Relaxed structures from a DFT study of an adlayer of MeCp on Pt(111)

They can include metastable forms and reference structures, such as a clean host or a free molecule. Learned potentials proposed many of the starting structures, and made any amorphous part.

A slab (C42H49Pt100), relaxed in rev-vdW-DF2 with the first 50 atoms held:
191
Lattice="13.9799 0 0 -6.99 12.107 0 0 0 27.5" pbc="T T F"
Pt 0 0 6
Pt 2.796 0 6
Pt 5.592 0 6
Pt 8.388 0 6
Pt 11.184 0 6
Pt -1.398 2.421 6
Pt 1.398 2.421 6
Pt 4.194 2.421 6
Pt 6.99 2.421 6
Pt 9.786 2.421 6
Pt -2.796 4.843 6
Pt 0 4.843 6
Pt 2.796 4.843 6
Pt 5.592 4.843 6
Pt 8.388 4.843 6
Pt -4.194 7.264 6
Pt -1.398 7.264 6
Pt 1.398 7.264 6
Pt 4.194 7.264 6
Pt 6.99 7.264 6
Pt -5.592 9.686 6
Pt -2.796 9.686 6
Pt 0 9.686 6
Pt 2.796 9.686 6
Pt 5.592 9.686 6
Pt 0 1.614 8.283
Pt 2.796 1.614 8.283
Pt 5.592 1.614 8.283
Pt 8.388 1.614 8.283
Pt 11.184 1.614 8.283
Pt -1.398 4.036 8.283
Pt 1.398 4.036 8.283
Pt 4.194 4.036 8.283
Pt 6.99 4.036 8.283
Pt 9.786 4.036 8.283
Pt -2.796 6.457 8.283
Pt 0 6.457 8.283
Pt 2.796 6.457 8.283
Pt 5.592 6.457 8.283
Pt 8.388 6.457 8.283
Pt -4.194 8.878 8.283
Pt -1.398 8.878 8.283
Pt 1.398 8.878 8.283
Pt 4.194 8.878 8.283
Pt 6.99 8.878 8.283
Pt -5.592 11.3 8.283
Pt -2.796 11.3 8.283
Pt 0 11.3 8.283
Pt 2.796 11.3 8.283
Pt 5.592 11.3 8.283
Pt 4.212 0.791 10.525
Pt 5.608 3.245 10.505
Pt -1.389 5.632 10.479
Pt 1.441 5.614 10.533
Pt -2.816 8.059 10.529
Pt 0.047 8.064 10.517
Pt -1.347 10.456 10.525
Pt 1.421 10.501 10.534
Pt 1.41 0.782 10.555
Pt 7.049 0.807 10.553
Pt 9.772 0.831 10.587
Pt 12.573 0.816 10.568
Pt -0.023 3.174 10.586
Pt 2.757 3.228 10.584
Pt 11.158 3.205 10.595
Pt 8.396 3.296 10.555
Pt 7.013 5.706 10.617
Pt 9.76 5.712 10.586
Pt 2.865 8.035 10.562
Pt 5.606 8.067 10.587
Pt -4.196 10.506 10.566
Pt 4.217 10.474 10.585
Pt 6.979 10.469 10.578
Pt 4.227 5.605 10.665
Pt 8.405 8.121 10.71
Pt 4.22 2.468 12.738
Pt 11.143 0.028 12.812
Pt 6.936 2.361 12.777
Pt -0.003 4.818 12.76
Pt -2.744 4.907 12.751
Pt -1.348 7.236 12.757
Pt 1.419 7.191 12.763
Pt -2.707 9.674 12.759
Pt 2.726 9.673 12.799
Pt -1.285 12.051 12.769
Pt 6.891 12.08 12.809
Pt 3.012 0.033 12.904
Pt 1.31 2.32 12.922
Pt 8.511 5.069 12.945
Pt -0.026 9.616 12.944
Pt 9.638 2.451 12.974
Pt 5.705 4.79 12.965
Pt 4.155 7.196 13.008
Pt 6.933 7.433 12.967
Pt 5.506 9.738 13.044
Pt -5.52 9.843 13.047
Pt 12.475 2.449 13.064
Pt 2.789 4.804 13.091
Pt 1.43 12.087 13.062
Pt -4.109 7.412 13.16
C 2.035 9.925 14.715
C 1.25 1.299 14.825
C 7.123 2.824 14.79
C 6.618 4.25 14.836
C -6.461 12.088 14.78
C 8.643 2.855 14.876
C 6.149 7.754 14.861
C -5.438 10.979 14.89
C 2.658 0.959 14.95
H 11.163 3.325 14.995
H 1.606 3.835 15.013
C 8.99 4.273 15.005
C 7.822 5.078 14.984
C 0.65 9.399 14.977
C -4.128 11.659 15.041
C 12.137 2.84 15.14
C 4.803 7.106 15.052
H -3.141 8.683 15.05
C 5.865 9.206 15.121
C 1.943 11.367 15.099
C 2.323 4.669 15.158
C -3.609 7.695 15.216
H 0.543 8.324 15.159
H 2.816 9.362 15.245
H -2.389 10.365 15.232
H 3.403 1.683 15.266
H -0.62 4.729 15.319
H 4.757 6.043 15.289
H 2.879 11.898 15.29
H 5.252 2.022 15.371
H 9.943 4.656 15.371
H 7.844 6.071 15.407
H 0.762 6.31 15.372
H 6.694 9.841 15.415
H 6.621 12.009 15.403
H 6.559 0.851 15.513
H 0.837 2.074 15.479
H 9.142 2.131 15.531
H 5.795 4.432 15.54
H -1.65 6.57 15.464
H 6.902 7.365 15.557
H -5.609 10.199 15.642
C 6.304 1.906 15.657
C -0.862 3.761 15.744
C 1.586 5.768 15.833
C -2.976 11.091 15.812
C -2.628 6.8 15.885
H 11.366 0.889 15.977
C 4.117 7.984 15.991
C 0.137 10.264 16.037
C 12.054 1.72 16.096
H 4.018 3.429 16.054
H 8.385 8.413 16.063
C 4.753 9.187 16.075
H -2.287 11.889 16.114
C 3.307 4.238 16.181
C 9.268 7.801 16.195
C 0.939 11.365 16.184
H 3.236 7.694 16.553
H 4.444 11.248 16.6
H 6.405 2.178 16.724
H -0.678 9.984 16.706
H -3.353 10.582 16.717
C -0.4 3.224 16.905
C -1.08 1.953 17.147
C 2.002 5.886 17.126
C -3.09 6.454 17.125
C 4.472 10.256 17.067
H 8.348 1.137 17.205
C 3.091 4.936 17.332
C 9.576 7.07 17.3
C 8.03 0.107 17.413
H 0.334 3.673 17.577
H 3.522 10.08 17.595
H 0.644 7.428 17.777
H 5.28 10.288 17.818
H 7.084 0.135 17.974
H -1.343 5.524 17.975
H 1.807 11.779 18.078
C -2.406 5.669 18.197
C 1.449 6.794 18.178
H 8.971 6.982 18.205
H 0.104 0.547 18.271
H 11.124 4.667 18.312
H 3.615 4.789 18.279
C 13.142 1.119 18.364
H 12.331 0.403 18.544
H 2.23 7.455 18.596
H 1.038 6.223 19.028
H -2.5 6.178 19.17
H -0.734 1.752 19.259

A slab (Pt100), relaxed in rev-vdW-DF2 with the first 50 atoms held:
100
Lattice="13.9799 0 0 -6.99 12.107 0 0 0 27.5" pbc="T T F"
Pt 0 0 6
Pt 2.796 0 6
Pt 5.592 0 6
Pt 8.388 0 6
Pt 11.184 0 6
Pt -1.398 2.421 6
Pt 1.398 2.421 6
Pt 4.194 2.421 6
Pt 6.99 2.421 6
Pt 9.786 2.421 6
Pt -2.796 4.843 6
Pt 0 4.843 6
Pt 2.796 4.843 6
Pt 5.592 4.843 6
Pt 8.388 4.843 6
Pt -4.194 7.264 6
Pt -1.398 7.264 6
Pt 1.398 7.264 6
Pt 4.194 7.264 6
Pt 6.99 7.264 6
Pt -5.592 9.686 6
Pt -2.796 9.686 6
Pt 0 9.686 6
Pt 2.796 9.686 6
Pt 5.592 9.686 6
Pt 0 1.614 8.283
Pt 2.796 1.614 8.283
Pt 5.592 1.614 8.283
Pt 8.388 1.614 8.283
Pt 11.184 1.614 8.283
Pt -1.398 4.036 8.283
Pt 1.398 4.036 8.283
Pt 4.194 4.036 8.283
Pt 6.99 4.036 8.283
Pt 9.786 4.036 8.283
Pt -2.796 6.457 8.283
Pt 0 6.457 8.283
Pt 2.796 6.457 8.283
Pt 5.592 6.457 8.283
Pt 8.388 6.457 8.283
Pt -4.194 8.878 8.283
Pt -1.398 8.878 8.283
Pt 1.398 8.878 8.283
Pt 4.194 8.878 8.283
Pt 6.99 8.878 8.283
Pt -5.592 11.3 8.283
Pt -2.796 11.3 8.283
Pt 0 11.3 8.283
Pt 2.796 11.3 8.283
Pt 5.592 11.3 8.283
Pt 1.401 0.809 10.543
Pt 4.197 0.81 10.542
Pt 6.993 0.81 10.542
Pt 9.789 0.809 10.542
Pt 12.585 0.809 10.542
Pt 0.003 3.23 10.542
Pt 2.799 3.231 10.543
Pt 5.595 3.232 10.543
Pt 8.391 3.231 10.543
Pt 11.187 3.23 10.542
Pt -1.394 5.651 10.543
Pt 1.401 5.652 10.543
Pt 4.197 5.652 10.543
Pt 6.993 5.652 10.544
Pt 9.789 5.652 10.543
Pt -2.793 8.073 10.542
Pt 0.004 8.073 10.543
Pt 2.799 8.073 10.543
Pt 5.594 8.073 10.543
Pt 8.39 8.072 10.543
Pt -4.192 10.495 10.542
Pt -1.395 10.494 10.542
Pt 1.402 10.495 10.542
Pt 4.198 10.494 10.543
Pt 6.993 10.494 10.543
Pt 0.004 0.005 12.834
Pt 2.8 0.005 12.834
Pt 5.596 0.005 12.833
Pt 8.391 0.006 12.833
Pt 11.188 0.005 12.833
Pt -1.394 2.427 12.833
Pt 1.403 2.427 12.835
Pt 4.197 2.427 12.835
Pt 6.993 2.428 12.834
Pt 9.79 2.427 12.833
Pt -2.792 4.848 12.833
Pt 0.005 4.848 12.835
Pt 2.799 4.849 12.837
Pt 5.595 4.85 12.837
Pt 8.392 4.849 12.835
Pt -4.191 7.27 12.835
Pt -1.395 7.269 12.834
Pt 1.402 7.269 12.836
Pt 4.2 7.268 12.838
Pt 6.994 7.271 12.837
Pt -5.588 9.69 12.835
Pt -2.792 9.691 12.833
Pt 0.004 9.691 12.833
Pt 2.8 9.69 12.835
Pt 5.596 9.691 12.836
